Relaxed surfaces of K4TaNb3O8F8 (P2/c)

Miller indices refer to the conventional cell with roughly a = 15.1 Å, b = 4.0 Å, c = 12.3 Å, beta = 90.0°. A slab's termination, or an adsorbate's site, needn't be the most stable one. Unless it was free, the lattice is the bulk crystal's, which may come from another functional.

A (001) slab (16 F, 8 K, 6 Nb, 16 O and 2 Ta atoms), relaxed in r2SCAN:
48
Lattice="3.994 0 0 0 15.1923 0 0 0 27.3636" pbc="T T F"
K 3.067 5.696 8.309
K 3.058 13.29 8.346
F 1.038 4.113 8.624
F 1.039 7.274 8.63
F 1.035 11.709 8.633
F 1.03 14.887 8.663
O 0.942 1.9 10.415
O 0.934 9.486 10.395
O 3 3.827 10.527
O 3 7.561 10.537
O 2.998 11.411 10.537
Nb 1.197 3.782 10.58
Nb 1.198 7.591 10.588
Nb 1.196 11.368 10.589
Ta 1.151 15.188 10.614
O 3 15.162 10.577
O 0.946 5.694 10.907
O 0.949 13.279 10.911
F 1.032 0.283 12.568
F 1.045 3.51 12.553
F 1.046 7.89 12.554
F 1.045 11.085 12.556
K 3.064 1.914 13.331
K 3.072 9.484 13.351
K 0.922 5.696 14.013
K 0.93 13.267 14.033
F 2.949 4.096 14.807
F 2.948 7.29 14.809
F 2.949 11.671 14.811
F 2.962 14.898 14.796
O 3.045 1.901 16.453
O 3.048 9.486 16.456
Ta 2.843 15.185 16.75
O 0.994 0.019 16.787
O 0.996 3.769 16.826
Nb 2.798 3.813 16.775
O 0.994 7.62 16.827
Nb 2.796 7.59 16.775
O 0.994 11.354 16.837
Nb 2.797 11.399 16.784
O 3.052 13.281 16.949
O 3.06 5.694 16.969
F 2.964 0.294 18.7
F 2.959 3.471 18.73
F 2.955 7.907 18.734
F 2.956 11.068 18.739
K 0.936 1.891 19.018
K 0.927 9.485 19.055

A (010) slab (48 F, 24 K, 18 Nb, 48 O and 6 Ta atoms), relaxed in r2SCAN:
144
Lattice="12.2603 0 0 0.0073 15.1923 0 0 0 25.7294" pbc="T T F"
K 0.945 1.862 7.504
O 9.157 1.879 7.516
K 5.26 5.69 7.511
O 9.252 5.69 7.504
K 0.878 9.502 7.511
O 9.146 9.502 7.504
K 5.193 13.331 7.504
O 9.241 13.314 7.516
F 11.124 3.739 7.576
F 7.292 3.823 7.624
F 7.283 7.55 7.593
F 11.115 7.642 7.593
F 11.105 11.37 7.624
F 7.274 11.453 7.576
F 11.111 0.03 7.682
F 7.286 15.162 7.682
O 3.08 3.794 7.816
O 3.069 7.596 7.808
O 3.057 11.398 7.816
O 3.065 0 7.862
Ta 9.195 0 8.036
Nb 9.216 3.793 7.988
Nb 9.199 7.596 7.982
Nb 9.182 11.4 7.988
Ta 3.065 0 9.637
Nb 3.068 3.8 9.567
Nb 3.069 7.596 9.558
Nb 3.07 11.393 9.567
K 6.341 1.913 9.706
F 1.107 3.408 9.746
O 9.238 3.799 9.733
K 12.038 5.697 9.708
F 5.026 7.202 9.75
O 9.199 7.596 9.726
F 1.111 7.991 9.75
K 6.359 9.495 9.708
O 9.16 11.393 9.733
F 5.03 11.785 9.746
K 12.056 13.279 9.706
O 9.195 0 9.804
F 1.119 0.384 9.807
F 5.024 4.2 9.764
F 1.113 10.992 9.764
F 5.019 14.808 9.807
O 3.442 1.913 9.892
O 2.686 5.701 9.865
O 3.452 9.491 9.865
O 2.696 13.28 9.892
F 7.274 0.388 11.817
K 0.3 1.922 11.784
O 9.576 1.905 11.782
F 7.271 3.41 11.789
F 11.132 4.199 11.824
K 5.842 5.706 11.769
O 8.818 5.701 11.752
F 11.129 7.2 11.807
F 7.269 7.992 11.807
K 0.295 9.486 11.769
O 9.58 9.491 11.752
F 7.265 10.993 11.824
F 11.126 11.783 11.789
K 5.837 13.27 11.784
O 8.821 13.287 11.782
F 11.124 14.804 11.817
O 3.065 0 11.886
O 3.051 3.816 11.899
O 3.069 7.596 11.899
O 3.086 11.376 11.899
Ta 9.195 0 12.05
Nb 9.2 3.804 12.069
Nb 9.199 7.596 12.067
Nb 9.197 11.389 12.069
Ta 3.065 0 13.679
Nb 3.07 3.804 13.66
Nb 3.069 7.596 13.662
Nb 3.067 11.389 13.66
O 9.195 0 13.843
O 9.181 3.816 13.831
O 9.199 7.596 13.83
O 9.217 11.376 13.831
F 1.144 0.388 13.913
O 3.446 1.905 13.948
K 6.43 1.922 13.945
F 1.141 3.41 13.941
F 5.002 4.199 13.905
F 4.999 7.2 13.923
F 1.138 7.992 13.923
F 1.135 10.993 13.905
F 4.996 11.783 13.941
O 2.691 13.287 13.948
K 11.968 13.27 13.945
F 4.994 14.804 13.913
O 2.687 5.701 13.978
K 11.972 5.706 13.96
O 3.45 9.491 13.978
K 6.425 9.486 13.96
O 9.572 1.913 15.837
O 8.826 13.28 15.837
O 3.065 0 15.925
F 7.249 0.384 15.922
O 8.816 5.701 15.864
O 9.582 9.491 15.864
F 11.149 14.808 15.922
K 0.211 1.913 16.024
F 7.238 3.408 15.983
O 3.108 3.799 15.997
F 11.154 4.2 15.966
K 5.908 5.697 16.022
F 11.157 7.202 15.98
O 3.069 7.596 16.003
F 7.241 7.991 15.98
K 0.229 9.495 16.022
F 7.244 10.992 15.966
O 3.029 11.393 15.997
F 11.16 11.785 15.983
K 5.926 13.279 16.024
Ta 9.195 0 16.092
Nb 9.198 3.8 16.162
Nb 9.199 7.596 16.171
Nb 9.2 11.393 16.162
Ta 3.065 0 17.694
Nb 3.086 3.793 17.741
Nb 3.069 7.596 17.747
Nb 3.052 11.4 17.741
O 9.195 0 17.868
O 9.21 3.794 17.913
O 9.199 7.596 17.921
O 9.187 11.398 17.913
F 4.981 0.03 18.048
F 1.156 15.162 18.048
F 1.162 3.823 18.106
F 1.153 7.55 18.136
F 4.985 7.642 18.136
F 4.975 11.37 18.106
O 3.027 1.879 18.213
K 7.075 1.862 18.225
F 4.994 3.739 18.154
O 3.122 5.69 18.226
K 11.39 5.69 18.218
O 3.016 9.502 18.226
K 7.008 9.502 18.218
F 1.143 11.453 18.154
O 3.11 13.314 18.213
K 11.323 13.331 18.225
